Relaxed point defects in Zr3Zn2O (P4132)

Each is one defect in a periodic cell, named by the atoms that it adds and removes. Nearby atoms may have rearranged, and its site needn't be the most stable one. Unless it was free, the lattice is the bulk crystal's, which may come from another functional.

One interstitial He atom (HeO8Zn16Zr24, net moment 5 μB), relaxed in r2SCAN with the lattice free:
49
Lattice="-0.0041 7.3161 -7.3156 7.3236 0.0042 -7.3074 -0.0042 -7.3079 -7.3075" pbc="T T T"
Zr 5.798 -0.295 -19.189
O 6.405 0.922 -17.354
Zn 4.956 -2.343 -16.968
Zr 6.984 -4.539 -16.161
Zr 7.01 2.753 -16.126
Zr 5.177 0.324 -15.519
Zn 4.086 3.192 -15.245
Zr 2.724 -1.508 -14.922
Zr 6.407 -2.108 -14.303
Zr 6.437 5.22 -14.3
Zn 0.521 0.541 -14.098
O 4.556 -0.913 -13.68
Zn 5.778 2.571 -13.529
Zn 6.027 -4.952 -13.328
Zr 3.352 0.933 -13.104
Zr 3.971 -2.786 -12.517
Zr 3.947 4.598 -12.484
Zn 1.296 -1.298 -12.267
He 6.82 1.254 -12.222
O 2.784 -4.566 -11.868
O 2.711 2.767 -11.897
Zr 5.729 -0.389 -11.769
Zn 6.784 -3.136 -11.487
Zn 6.781 4.169 -11.507
Zr 0.905 1.525 -11.278
Zr 4.588 -5.175 -10.644
Zr 4.501 2.155 -10.632
Zn 3.106 -0.525 -10.449
Zn 3.161 6.776 -10.427
Zr 2.134 -3.313 -10.063
O 6.391 0.945 -10.065
Zr 2.122 3.987 -10.061
Zn 4.961 -2.343 -9.666
Zr 0.289 -0.916 -9.463
Zn 2.369 -6.007 -8.569
Zn 2.384 1.325 -8.645
O 0.904 -2.741 -8.238
Zr 5.177 0.318 -8.22
O 0.929 4.557 -8.208
Zn 4.192 3.139 -7.838
Zr 2.731 -1.511 -7.635
Zn 0.619 0.508 -6.928
Zr 1.493 -3.952 -6.4
O 4.575 -0.918 -6.404
Zr 1.505 3.331 -6.363
Zr 3.363 0.915 -5.808
Zn 1.286 -1.286 -4.965
Zr 1.132 1.466 -3.836
Zr 0.304 -0.932 -2.132

One interstitial H atom (HO16Zn32Zr48, net moment 9.5 μB), relaxed in r2SCAN with the lattice free:
97
Lattice="-7.298 -7.298 -7.2984 -7.2977 -7.2977 7.2977 -7.298 7.2984 7.298" pbc="T T T"
Zr -8.808 -7.61 -4.561
Zr -6.406 -5.774 -3.973
Zr -10.022 -5.162 -3.344
Zn -11.459 -7.822 -3.127
O -8.204 -6.386 -2.735
Zr -5.153 -3.339 -2.745
Zr -7.598 -4.555 -1.518
Zn -12.233 -5.998 -1.304
Zr -9.423 -6.987 -0.916
O -13.671 -2.729 -0.914
O -6.368 -2.737 -0.917
Zn -10.411 -4.176 -0.531
Zr -11.85 -8.81 -0.313
Zr -11.842 -1.515 -0.312
Zr -4.543 -1.516 -0.318
Zr -8.199 -2.137 0.297
Zn -14.056 -6.773 0.524
Zn -6.761 0.521 0.522
Zr -13.074 -11.246 0.91
O -10.023 -8.208 0.909
Zr -13.07 -3.959 0.904
Zr -5.772 -3.957 0.911
O -10.027 -0.911 0.915
O -2.723 -0.909 0.908
Zn -15.887 -12.245 1.293
Zn -8.583 -4.951 1.296
Zn -15.884 -4.944 1.299
Zr -11.244 -6.384 1.511
Zr -11.262 0.938 1.474
Zr -3.948 0.913 1.51
Zr -10.624 -10.032 2.13
Zr -10.614 -2.767 2.123
Zr -3.327 -2.733 2.131
Zn -13.284 -8.594 2.347
Zn -13.28 -1.292 2.34
Zn -5.976 -1.3 2.344
Zr -16.098 -7.605 2.732
Zr -8.799 -7.608 2.734
O -11.853 -4.565 2.734
Zr -8.764 -0.325 2.709
O -11.848 2.732 2.737
Zn -15.112 -10.418 3.121
Zn -15.106 -3.122 3.121
Zn -7.807 -3.122 3.119
H -10.489 0.448 3.199
Zr -13.672 -5.785 3.336
Zr -6.371 -5.782 3.336
Zr -6.373 1.516 3.335
Zr -17.321 -5.16 3.956
Zr -10.026 -5.169 3.959
Zr -9.999 2.173 3.973
Zn -18.759 -7.822 4.17
Zn -11.46 -7.821 4.171
Zn -11.542 -0.606 4.253
O -15.496 -6.384 4.556
O -8.198 -6.383 4.556
Zr -12.45 -3.349 4.564
Zr -5.155 -3.333 4.552
O -8.204 0.91 4.558
Zr -5.15 3.96 4.561
Zn -16.934 -9.645 4.943
Zn -16.935 -2.349 4.946
Zn -9.63 -2.343 4.939
Zr -14.274 -8.212 5.158
Zr -14.286 -0.917 5.161
Zr -6.978 -0.905 5.162
Zr -14.896 -4.561 5.781
Zr -7.596 -4.562 5.78
Zr -7.587 2.737 5.785
Zn -19.535 -5.994 5.984
Zn -12.236 -5.999 5.997
Zn -12.229 1.307 5.991
Zr -16.718 -6.986 6.381
Zr -9.42 -6.986 6.38
O -13.676 -2.739 6.387
O -6.375 -2.734 6.376
Zr -9.412 0.322 6.414
Zn -17.713 -4.172 6.769
Zn -10.41 -4.17 6.769
Zn -10.409 3.129 6.769
Zr -11.853 -1.514 6.996
Zr -15.498 -2.134 7.607
Zr -8.193 -2.133 7.606
Zr -8.2 5.165 7.604
Zn -21.357 -6.77 7.815
Zn -14.059 0.527 7.817
Zr -13.071 -3.96 8.209
O -10.024 -0.916 8.212
Zn -15.879 -4.943 8.59
Zr -11.248 0.911 8.816
Zr -10.625 -2.735 9.432
Zn -13.286 -1.299 9.646
O -11.846 -4.56 10.031
O -11.846 2.739 10.03
Zn -15.109 -3.122 10.424
Zn -16.931 -2.337 12.245
Zr -14.269 -0.904 12.461

One interstitial Ni atom (NiO16Zn32Zr48, net moment 9.1 μB), relaxed in r2SCAN with the lattice free:
97
Lattice="7.3026 7.2788 7.3004 -7.3186 7.3255 -7.3312 -7.3327 7.2948 7.3146" pbc="T T T"
Zn -5.984 6.024 -4.968
Zr -6.365 8.867 -3.989
Zn -4.164 6.781 -3.161
O -8.205 8.261 -2.771
Zr -5.146 11.335 -2.782
Zn -2.259 11.836 -1.98
Zr -7.615 10.087 -1.551
Zn -4.938 8.617 -1.366
Zr -2.135 7.594 -0.938
O -6.38 11.871 -0.917
Zn -10.456 10.467 -0.565
Zn -3.112 3.125 -0.547
Zn -3.189 10.295 -0.407
Zr -4.57 13.112 -0.361
Zr -4.55 5.79 -0.338
Zr -11.912 13.123 -0.33
Zr -0.906 5.176 0.308
Zr -8.24 12.507 0.302
Zr -0.834 12.479 0.341
Zn -6.69 7.881 0.39
O -2.738 6.385 0.9
Zr -5.818 10.651 0.923
O -10.086 13.701 0.903
O -2.723 13.682 0.88
Zn -8.648 9.768 1.233
Zn -1.281 2.361 1.294
Zn -1.297 9.645 1.303
Zr -3.966 8.202 1.503
Zr -11.288 15.546 1.498
Zr -3.969 15.515 1.481
Zr -3.337 4.557 2.126
Zr -10.652 11.866 2.137
Zr -3.351 11.887 2.117
Zn -5.958 5.993 2.345
Zn 1.268 5.998 2.303
Zn -6.005 13.324 2.331
Zr -1.541 6.985 2.738
O -4.548 10.072 2.719
Zr -8.847 14.301 2.728
Zr -1.51 14.321 2.72
Zn -0.516 4.182 3.125
Zn -7.825 11.488 3.113
Zn -0.533 11.493 3.114
Zr 0.811 8.863 3.305
Zr -6.412 16.124 3.317
Zr -6.257 8.805 3.427
Zr -10.067 16.73 3.947
Zr -2.751 16.757 3.926
Zr -2.753 9.44 3.96
Zn -4.188 6.781 4.205
Zn 2.658 7.002 4.239
Zn -4.183 14.093 4.152
O -8.12 8.287 4.543
Zr -5.196 18.584 4.526
O -0.949 8.209 4.58
Zr 2.158 11.235 4.555
Zr -5.173 11.277 4.579
O -8.236 15.513 4.551
Zn -9.668 12.239 4.935
Zn -2.352 12.269 4.92
Zn -2.382 4.953 4.956
Zr 0.325 13.702 5.123
Zr 0.216 6.347 5.194
Zr -7.009 13.699 5.153
Zr -7.656 10.102 5.773
Zr -0.325 10.057 5.784
Zr -7.579 17.263 5.832
Zn -4.947 8.619 6.04
Zn -4.943 15.904 5.991
Zn 2.309 8.657 6.082
Zr -2.149 14.939 6.34
Zr -2.157 7.622 6.416
Zr 5.215 7.604 6.431
O -6.407 11.881 6.396
O 0.929 11.86 6.354
O -6.393 19.143 6.373
Zn -3.13 10.442 6.775
Zr -4.587 13.108 6.977
Zr -0.902 12.439 7.535
Zn -6.777 7.837 7.839
Zn 0.505 7.823 7.843
Zn -6.802 15.118 7.827
O -2.72 13.677 8.112
Zr 1.514 10.633 8.21
Zr -5.8 10.656 8.226
Zr -5.761 17.928 8.203
Zn -1.305 9.659 8.624
Zr -3.991 15.437 8.877
Zr -3.298 11.871 9.406
Zr -1.28 14.475 9.666
O 2.73 10.017 10.041
O -4.548 10.072 10.043
O -4.592 17.311 10.044
Zn -0.561 11.48 10.439
Ni -2.646 13.471 11.28
Zr -2.747 16.635 11.265
Zr 0.148 13.566 12.4

One interstitial N atom (NO16Zn32Zr48, net moment 9.7 μB), relaxed in r2SCAN with the lattice free:
97
Lattice="-7.3104 -7.3078 -7.3104 -7.3078 -7.3104 7.3104 -7.3104 7.3104 7.3078" pbc="T T T"
Zr -8.866 -7.647 -4.58
Zr -6.484 -5.826 -4.065
Zr -10.04 -5.165 -3.379
Zr -5.137 -3.253 -2.839
O -8.246 -6.426 -2.734
N -5.921 -5.043 -2.276
Zr -7.711 -4.479 -1.492
Zn -12.268 -6.008 -1.316
Zr -9.434 -6.993 -0.908
O -6.379 -2.718 -0.893
Zn -10.475 -4.187 -0.536
Zr -11.879 -8.825 -0.329
Zr -11.885 -1.508 -0.326
Zr -4.553 -1.529 -0.325
Zr -8.225 -2.098 0.328
Zn -14.093 -6.778 0.515
Zr -13.107 -11.25 0.916
O -10.053 -8.218 0.899
Zr -13.106 -3.962 0.907
O -10.056 -0.907 0.9
O -2.746 -0.911 0.899
Zr -5.808 -3.941 0.968
Zn -8.615 -4.958 1.293
Zn -15.91 -4.949 1.306
Zr -11.279 -6.389 1.5
Zr -11.281 0.9 1.519
Zr -3.975 0.916 1.507
Zr -10.625 -10.049 2.09
Zr -10.651 -2.745 2.12
Zr -3.347 -2.73 2.134
Zn -13.318 -8.591 2.322
Zn -13.316 -1.301 2.338
Zn -6 -1.296 2.354
Zr -16.146 -7.607 2.724
Zr -8.833 -7.624 2.736
O -11.876 -4.573 2.729
Zr -8.821 -0.306 2.719
Zn -15.182 -10.399 3.081
Zn -15.138 -3.132 3.119
Zn -7.834 -3.136 3.124
Zr -13.706 -5.798 3.336
Zr -6.405 -5.796 3.344
Zr -6.395 1.521 3.335
Zr -9.988 2.155 3.931
Zr -17.359 -5.163 3.956
Zr -10.046 -5.168 3.954
Zn -11.489 -7.799 4.179
Zn -11.452 -0.576 4.157
Zn -4.187 -0.526 4.171
Zr -12.478 -3.352 4.548
O -15.538 -6.394 4.556
O -8.224 -6.398 4.565
Zr -5.174 -3.346 4.561
O -8.213 0.91 4.563
Zr -5.165 3.964 4.558
Zn -9.66 -9.659 4.95
Zn -16.991 -9.641 4.946
Zn -9.647 -2.364 4.941
Zn -16.978 -2.362 4.953
Zr -14.333 -0.976 5.145
Zr -14.332 -8.234 5.157
Zr -6.997 -0.915 5.155
Zr -14.928 -4.569 5.779
Zr -7.617 -4.568 5.79
Zr -7.611 2.751 5.785
Zn -19.574 -6.002 5.995
Zn -12.269 -6.006 6
Zn -12.126 1.162 6.138
Zr -16.757 -6.989 6.384
Zr -9.453 -6.995 6.381
O -13.7 -2.751 6.39
O -6.397 -2.736 6.386
Zr -9.427 0.323 6.391
O -6.391 4.57 6.387
Zn -17.748 -4.179 6.766
Zn -10.438 -4.182 6.77
Zn -10.388 3.143 6.812
Zr -11.872 -1.537 6.976
Zr -15.544 -2.142 7.606
Zr -8.229 -2.128 7.599
Zr -8.219 5.18 7.613
Zn -21.395 -6.782 7.788
Zn -14.093 -6.777 7.826
Zn -14.107 0.488 7.875
Zr -13.108 -3.966 8.214
O -10.055 -0.909 8.209
Zn -15.91 -4.964 8.596
Zn -8.631 -4.956 8.583
Zr -11.287 0.909 8.837
Zr -10.665 -2.735 9.428
Zn -13.322 -1.316 9.663
O -19.156 -4.584 10.018
O -11.878 -4.567 10.036
O -11.873 2.736 10.051
Zn -15.14 -3.13 10.436
Zn -11.493 -0.525 11.481
Zr -14.309 -0.918 12.468

One interstitial S atom (O16SZn32Zr48, net moment 6.9 μB), relaxed in r2SCAN with the lattice free:
97
Lattice="7.3049 7.3064 -7.2797 -7.3493 7.3113 -7.3191 -7.3099 7.3424 7.3107" pbc="T T T"
Zr -1.7 14.311 -11.891
Zn -0.663 11.426 -11.273
Zr -2.826 16.77 -10.629
O -0.989 15.526 -10.067
Zr 2.118 11.288 -10.04
Zn -2.47 12.304 -9.673
Zr 0.247 13.691 -9.47
Zr -0.328 10.019 -8.789
Zn -4.98 8.647 -8.648
Zn -5.01 15.931 -8.627
O 0.883 11.886 -8.218
Zr -2.182 14.941 -8.226
O -6.315 19.24 -8.243
Zn -3.178 10.455 -7.867
Zr -4.638 13.122 -7.641
Zr -0.958 12.507 -7.021
Zn 0.512 7.846 -6.768
Zn -6.798 7.979 -6.831
Zn -6.824 15.126 -6.776
Zr -5.667 17.81 -6.523
O -2.75 6.414 -6.368
Zr -5.85 10.691 -6.424
O -2.784 13.71 -6.409
Zr -7.368 19.918 -6.361
Zr 1.419 10.746 -6.338
O 4.184 6.6 -6.126
Zn -1.339 9.678 -6.004
Zr 3.261 8.441 -5.85
Zn -8.539 16.908 -5.928
Zr -3.994 8.262 -5.815
Zr -3.981 15.526 -5.776
Zr -3.405 11.861 -5.252
Zn -6.054 13.328 -4.963
Zn 1.236 6.009 -4.941
Zn -5.668 6.215 -4.673
O -4.636 10.037 -4.591
Zr -8.873 14.315 -4.552
Zr -1.523 14.351 -4.59
O -4.595 17.379 -4.574
Zr -1.549 7.022 -4.549
O 2.686 10.11 -4.521
Zn -7.904 11.515 -4.192
Zn -0.543 11.514 -4.193
Zr -6.505 8.856 -4.021
Zr -6.428 16.166 -3.952
Zr 0.867 8.861 -3.926
Zr -2.766 9.461 -3.372
Zr -2.795 16.744 -3.282
Zr -10.091 16.785 -3.334
Zn 3.046 6.833 -3.093
Zn -4.265 14.134 -3.138
Zn -4.056 6.825 -2.993
Zr 2.126 4.009 -2.801
Zr -5.252 11.29 -2.807
Zr 2.077 11.336 -2.754
Zn -2.494 12.333 -2.752
O -0.906 8.306 -2.683
O -8.265 15.548 -2.73
O -0.94 15.557 -2.709
Zn -9.713 12.303 -2.372
Zn -2.353 4.939 -2.346
Zr 0.277 6.411 -2.136
Zr -7.04 13.724 -2.132
Zr 0.242 13.711 -2.05
Zr -0.347 2.747 -1.522
Zr -7.663 10.062 -1.539
Zn -5.102 8.549 -1.354
Zr -0.457 10.21 -1.442
Zn -4.979 15.951 -1.309
O 0.9 4.564 -0.949
Zr -2.14 7.665 -0.885
O -6.435 11.896 -0.926
Zr -9.463 14.971 -0.898
Zr -2.089 14.898 -0.732
Zn -3.41 10.23 -0.631
Zn -10.408 10.462 -0.56
Zn -3.152 3.152 -0.539
S -1.958 12.258 -0.517
Zr -11.813 13.155 -0.351
Zr -4.597 5.819 -0.307
Zr -4.626 13.14 -0.302
Zr -0.936 5.196 0.299
Zr -8.253 12.514 0.314
Zn -6.817 7.856 0.516
O -2.762 6.428 0.927
Zr -5.835 10.698 0.947
Zn -1.331 2.397 1.306
Zn -8.629 9.685 1.297
Zr -3.973 8.267 1.513
Zr -3.177 11.76 1.904
Zr -3.364 4.593 2.128
Zr -10.663 11.903 2.133
Zn -6.044 6.056 2.356
O -4.534 10.104 2.724
Zn -7.865 11.507 3.13
Zr -6.374 8.841 3.367
Zn -4.215 6.836 4.174

One interstitial F atom (FO16Zn32Zr48, net moment 9.3 μB), relaxed in r2SCAN with the lattice free:
97
Lattice="-7.3116 -7.3025 -7.3116 -7.3025 -7.3116 7.3116 -7.3116 7.3116 7.3025" pbc="T T T"
Zr -8.803 -7.593 -4.577
Zr -6.244 -5.955 -3.993
Zr -10.143 -5.197 -3.317
F -6.907 -4.053 -3.263
O -8.224 -6.358 -2.79
Zr -5.006 -3.323 -2.6
Zr -7.638 -4.717 -1.362
Zn -12.27 -6.006 -1.307
O -6.434 -2.737 -0.959
Zr -9.462 -7.043 -0.91
O -13.698 -2.742 -0.922
Zn -10.42 -4.192 -0.532
Zr -11.862 -8.826 -0.32
Zr -11.871 -1.519 -0.321
Zr -4.554 -1.498 -0.273
Zr -8.221 -2.158 0.277
Zn -14.087 -6.777 0.502
Zn -14.08 0.527 0.526
Zn -6.787 0.53 0.523
Zr -13.066 -11.311 0.813
O -10.05 -8.241 0.93
Zr -13.093 -3.97 0.905
Zr -5.757 -3.968 0.887
O -10.032 -0.935 0.897
O -2.714 -0.911 0.924
Zn -8.612 -4.959 1.345
Zr -11.268 -6.402 1.514
Zr -11.229 0.905 1.484
Zr -3.964 0.902 1.509
Zr -10.635 -2.765 2.123
Zr -3.331 -2.739 2.149
Zr -10.67 -10.051 2.153
Zn -13.314 -8.59 2.335
Zn -13.313 -1.35 2.335
Zn -6.004 -1.311 2.345
O -11.905 -11.838 2.732
Zr -16.135 -7.566 2.699
O -11.869 -4.574 2.737
Zr -8.807 -0.318 2.725
Zr -8.823 -7.637 2.76
Zn -15.393 -10.182 2.865
Zn -15.143 -3.129 3.121
Zn -7.825 -3.129 3.124
Zr -13.702 -5.769 3.33
Zr -6.389 -5.794 3.336
Zr -6.386 1.507 3.34
Zr -17.349 -5.158 3.956
Zr -10.041 -5.179 3.965
Zr -10.069 2.108 3.954
Zn -11.478 -7.852 4.187
Zn -11.463 -0.552 4.158
Zn -4.179 -0.537 4.168
O -15.537 -6.386 4.553
O -8.21 -6.404 4.569
Zr -5.156 -3.354 4.57
Zr -12.478 -3.341 4.558
O -8.212 0.906 4.556
Zr -5.192 3.968 4.557
Zn -16.985 -9.651 4.944
Zn -16.961 -2.35 4.943
Zn -9.663 -2.358 4.938
Zr -14.264 -8.129 5.192
Zr -14.304 -0.892 5.19
Zr -6.991 -0.923 5.154
Zr -14.918 -4.575 5.79
Zr -7.617 -4.571 5.764
Zr -7.619 2.739 5.78
Zn -19.569 -6.01 5.988
Zn -12.253 -6.002 6.001
Zn -12.241 1.28 6.017
Zr -16.749 -6.997 6.396
Zr -9.433 -7.005 6.397
O -13.702 -2.748 6.392
O -6.393 -2.736 6.381
Zr -9.44 0.321 6.38
Zn -17.735 -4.173 6.768
Zn -10.445 -4.186 6.772
Zn -10.409 3.139 6.795
Zr -11.879 -1.521 6.977
Zr -15.533 -2.153 7.616
Zr -8.247 -2.137 7.561
Zr -8.196 5.174 7.623
Zn -14.1 0.503 7.85
Zr -13.105 -3.97 8.221
O -10.068 -0.893 8.191
Zn -15.913 -4.957 8.609
Zn -8.612 -4.958 8.585
Zn -8.603 2.36 8.596
Zr -11.282 0.918 8.818
Zr -10.697 -2.714 9.435
Zn -13.32 -1.298 9.656
O -11.877 -4.567 10.033
O -11.866 2.741 10.046
Zn -15.134 -3.135 10.427
Zn -11.486 -0.516 11.483
Zn -16.914 -2.349 12.257
Zr -14.293 -0.919 12.477

One interstitial P atom (O16PZn32Zr48, net moment 8 μB), relaxed in r2SCAN with the lattice free:
97
Lattice="7.3172 7.2853 -7.2851 -7.3571 7.2532 -7.357 -7.2851 7.2853 7.3172" pbc="T T T"
Zn 1.282 13.225 -12.258
Zr -1.531 14.237 -11.898
Zn -0.548 11.411 -11.495
Zr -2.768 16.669 -10.664
Zn -4.212 14.017 -10.464
Zr 2.128 11.169 -10.049
O -0.935 15.446 -10.047
Zn -2.367 12.183 -9.693
Zr 0.301 13.633 -9.46
Zr -0.336 9.987 -8.849
Zn -4.967 15.825 -8.627
Zn 2.353 8.606 -8.545
O 0.888 11.821 -8.224
Zr -2.152 14.876 -8.211
O -6.401 19.068 -8.229
Zn -3.149 10.361 -7.855
Zn 4.16 10.385 -7.826
Zn -3.14 17.659 -7.841
Zr -4.548 12.989 -7.746
Zr -0.948 12.391 -7.007
Zn -6.876 15.162 -6.935
Zn -6.775 7.758 -6.797
Zn 0.502 7.787 -6.787
Zr -5.84 10.538 -6.527
Zr 1.505 10.598 -6.391
O -2.732 13.633 -6.427
Zr -5.768 17.829 -6.404
O 4.59 6.357 -6.345
Zn -8.65 9.597 -6.034
Zn -1.317 9.608 -6.019
Zr -3.999 8.164 -5.797
Zr 3.344 8.184 -5.738
Zr -4.044 15.297 -5.668
Zn -6.485 13.131 -5.608
Zr -3.49 11.97 -5.115
Zn 1.281 5.976 -4.95
Zn 1.305 13.25 -4.947
Zr -1.55 6.964 -4.577
O -4.612 10.072 -4.609
Zr -8.944 14.193 -4.59
Zr -1.413 14.278 -4.611
O 2.728 10.007 -4.529
O -4.55 17.195 -4.547
Zn -7.931 11.375 -4.226
Zn -0.532 11.442 -4.192
Zr -6.427 8.812 -4.002
Zr 0.902 8.79 -3.965
Zr -6.486 16.002 -4.017
P -5.259 13.633 -3.9
Zr -2.755 9.438 -3.391
Zr -10.067 16.66 -3.378
Zr -2.632 16.729 -3.319
Zn -4.218 6.757 -3.156
Zn -11.526 14.005 -3.155
Zr 2.144 3.94 -2.777
O -0.93 8.199 -2.758
Zr 2.163 11.224 -2.704
Zr -5.141 11.265 -2.673
Zn -3.551 14.136 -2.674
O -8.259 15.425 -2.748
Zn -2.394 4.938 -2.416
Zn -9.689 12.195 -2.376
Zn -2.224 12.105 -2.283
Zr 0.303 6.372 -2.156
Zr -7.03 13.633 -2.129
Zr 0.354 13.642 -2.105
Zr -0.276 2.721 -1.558
Zr -7.627 9.994 -1.538
Zr -0.299 10.007 -1.503
Zn -4.981 8.571 -1.326
Zn -12.269 15.835 -1.34
O 0.911 4.549 -0.969
Zr -2.172 7.593 -0.96
O -6.41 11.841 -0.9
Zr -9.472 14.859 -0.911
Zr -1.995 14.943 -0.723
Zn -3.121 10.395 -0.498
Zr -4.578 5.744 -0.343
Zr -11.899 13.018 -0.324
Zr -4.569 13.074 -0.215
Zr -1.079 5.071 0.193
Zr -8.248 12.407 0.313
Zr -0.842 12.42 0.371
Zn -6.783 7.799 0.494
O -2.774 6.371 0.894
Zr -5.781 10.607 0.908
O -10.062 13.633 0.903
Zn -8.621 9.621 1.275
Zn -1.303 9.619 1.32
Zr -3.97 8.185 1.5
Zr -3.381 4.544 2.139
Zr -10.679 11.818 2.125
Zr -3.302 11.829 2.169
O -4.523 10.007 2.721
Zn -7.819 11.432 3.11
Zr -6.342 8.788 3.34
O -8.15 8.179 4.572

One interstitial Cu atom (CuO16Zn32Zr48, net moment 9.3 μB), relaxed in r2SCAN with the lattice free:
97
Lattice="7.3059 7.3212 7.305 -7.2902 7.3241 -7.3236 -7.3064 7.3055 7.3212" pbc="T T T"
Zn -5.942 6.059 -4.927
Zr -6.378 8.866 -3.977
Zn -4.149 6.797 -3.143
O -8.187 8.267 -2.724
Zr -5.084 11.341 -2.718
Zn -9.638 12.294 -2.347
Zr -7.591 10.098 -1.525
Zn -5.046 8.521 -1.358
Zr -2.103 7.546 -0.959
Cu -2.727 11.884 -0.957
O -6.381 11.898 -0.911
Zn -3.102 3.125 -0.523
Zn -10.42 10.476 -0.529
Zr -4.544 5.762 -0.326
Zn -3.287 9.873 -0.348
Zr -11.859 13.146 -0.3
Zr -4.771 13.275 -0.18
Zr -0.895 5.166 0.306
Zr -8.199 12.523 0.322
Zr -0.677 12.657 0.433
Zn -6.772 7.843 0.507
Zn 0.524 7.855 0.512
O -2.716 6.375 0.909
Zr -5.758 10.657 0.918
O -10.029 13.742 0.919
O -2.723 13.827 0.987
Zn -1.278 2.373 1.319
Zn -8.595 9.712 1.285
Zn -1.267 9.666 1.314
Zr -11.245 15.58 1.521
Zr -3.904 15.664 1.496
Zr -4.004 8.105 1.586
Zr -3.291 11.868 2.044
Zr -3.334 4.573 2.148
Zr -10.63 11.901 2.142
Zn -5.994 6.006 2.343
Zn 1.322 6.028 2.339
Zn -6.016 13.342 2.404
O -4.543 10.046 2.737
O 2.727 2.771 2.762
Zr -1.502 6.996 2.754
Zr -8.813 14.344 2.757
Zr -1.541 14.335 2.824
Zn -0.503 4.202 3.145
Zn -7.828 11.5 3.134
Zn -0.519 11.51 3.129
Zr 0.923 8.846 3.33
Zr -6.373 16.167 3.347
Zr -6.384 8.863 3.363
Zr -2.718 9.474 3.946
Zr -10.029 16.803 3.98
Zr -2.723 16.802 3.963
Zn -4.172 6.785 4.213
Zn 3.113 6.828 4.151
Zn -4.183 14.14 4.179
O -8.224 8.237 4.546
O -0.908 8.235 4.565
Zr -5.152 11.296 4.552
Zr 2.149 11.293 4.551
O -8.188 15.583 4.576
Zr -5.161 18.619 4.58
Zn -2.36 12.298 4.93
Zn -9.642 12.25 4.953
Zr 0.303 6.4 5.155
Zr -6.978 13.715 5.173
Zr 0.33 13.722 5.155
Zr -7.616 10.051 5.796
Zr -0.304 10.067 5.777
Zr -7.668 17.426 5.823
Zn -4.939 8.634 6.001
Zn 2.364 8.645 5.994
Zn -4.959 15.966 6.008
Zr -2.137 7.642 6.401
Zr 5.136 7.56 6.352
O -6.384 11.881 6.381
O 0.922 11.889 6.373
Zr -2.127 14.969 6.379
O -6.371 19.234 6.379
Zn -3.125 10.453 6.75
Zr -4.566 13.127 6.972
Zr -0.917 12.495 7.567
Zn -6.752 7.903 7.843
Zn 0.48 7.895 7.864
Zr -5.789 10.672 8.215
Zr 1.515 10.671 8.206
O -2.745 13.73 8.181
Zr -5.765 17.977 8.205
Zn -1.313 9.678 8.603
Zr -3.959 15.575 8.802
Zr -3.358 11.862 9.353
Zr -1.457 14.407 9.911
O -4.553 17.386 10.041
O 2.725 10.097 10.073
Zn -0.414 11.462 10.325
Zr -2.744 16.767 11.28
Zn -2.17 12.472 11.679
Zr 0.298 13.741 12.462

One interstitial C atom (CO16Zn32Zr48, net moment 9.6 μB), relaxed in r2SCAN with the lattice free:
97
Lattice="-7.3215 -7.3135 -7.3254 -7.3087 -7.3015 7.3007 -7.3213 7.326 7.3127" pbc="T T T"
Zr -8.889 -7.681 -4.607
Zr -6.437 -5.84 -4.031
Zr -10.085 -5.204 -3.406
O -8.262 -6.454 -2.808
Zr -5.202 -3.397 -2.771
Zr -7.68 -4.599 -1.606
Zn -12.309 -6.022 -1.342
Zr -9.485 -7.038 -0.966
C -6.45 -2.764 -0.964
Zn -10.501 -4.217 -0.58
Zr -11.921 -8.855 -0.35
Zr -11.929 -1.546 -0.371
Zr -4.533 -1.537 -0.421
Zr -8.358 -2.194 0.216
Zn -14.135 -6.818 0.471
Zr -5.88 -4.057 0.781
Zr -13.148 -11.306 0.86
O -10.087 -8.26 0.86
Zr -13.154 -3.991 0.86
O -10.131 -0.922 0.87
O -2.769 -0.928 0.923
Zn -8.661 -5.005 1.258
Zr -3.968 0.977 1.449
Zr -11.315 -6.429 1.461
O -5.006 -2.309 1.452
Zr -11.332 0.892 1.459
Zr -10.686 -10.091 2.081
Zr -3.198 -2.943 2.11
Zr -10.713 -2.777 2.09
Zn -13.357 -8.645 2.291
Zn -13.361 -1.325 2.295
Zn -6.236 -1.155 2.439
Zr -16.184 -7.661 2.679
Zr -8.852 -7.654 2.676
O -11.921 -4.602 2.69
Zr -8.9 -0.343 2.703
O -11.93 2.702 2.688
O -4.61 -4.606 2.752
Zn -15.198 -10.476 3.048
Zn -7.915 -3.165 3.112
Zn -15.126 -3.149 3.085
Zr -13.735 -5.833 3.292
Zr -6.435 -5.808 3.291
Zr -6.441 1.511 3.291
Zr -10.093 -5.211 3.918
Zr -10.094 2.102 3.917
Zr -17.409 -5.241 3.954
Zn -11.517 -7.859 4.095
Zn -11.533 -0.561 4.131
Zn -4.213 -0.512 4.193
O -15.579 -6.418 4.513
O -8.248 -6.425 4.508
Zr -12.518 -3.374 4.521
O -8.264 0.888 4.52
Zr -5.208 3.942 4.519
Zr -5.176 -3.396 4.603
Zn -17.045 -9.671 4.875
Zn -17.019 -2.375 4.893
Zn -9.707 -2.387 4.919
Zr -14.34 -8.245 5.14
Zr -14.347 -0.943 5.113
Zr -7.025 -0.933 5.149
Zr -14.97 -4.597 5.745
Zr -7.644 2.708 5.743
Zr -7.655 -4.607 5.751
Zn -12.307 1.249 5.939
Zn -19.643 -6.03 5.962
Zn -12.301 -6.037 5.96
Zr -16.818 -7.013 6.327
Zr -9.453 -7.016 6.339
O -13.747 -2.761 6.342
Zr -9.479 0.272 6.343
O -6.427 4.538 6.347
O -6.437 -2.77 6.359
Zn -17.799 -4.186 6.735
Zn -10.482 -4.201 6.732
Zn -10.436 3.068 6.714
Zr -11.916 -1.532 6.956
Zr -15.576 -2.158 7.566
Zr -8.259 -2.166 7.574
Zr -8.268 5.148 7.551
Zn -21.454 -6.804 7.771
Zn -14.169 -6.757 7.778
Zn -14.135 0.477 7.791
Zr -13.145 -3.962 8.175
O -10.089 -0.928 8.183
Zn -15.982 -4.964 8.556
Zn -8.636 -4.979 8.565
Zn -8.604 2.291 8.573
Zr -11.286 0.936 8.766
Zr -10.687 -2.766 9.391
Zn -13.357 -1.313 9.614
O -11.916 -4.579 10.011
Zn -15.191 -3.144 10.385
Zn -11.538 -0.542 11.438
Zn -16.999 -2.366 12.206
Zr -14.346 -0.931 12.43
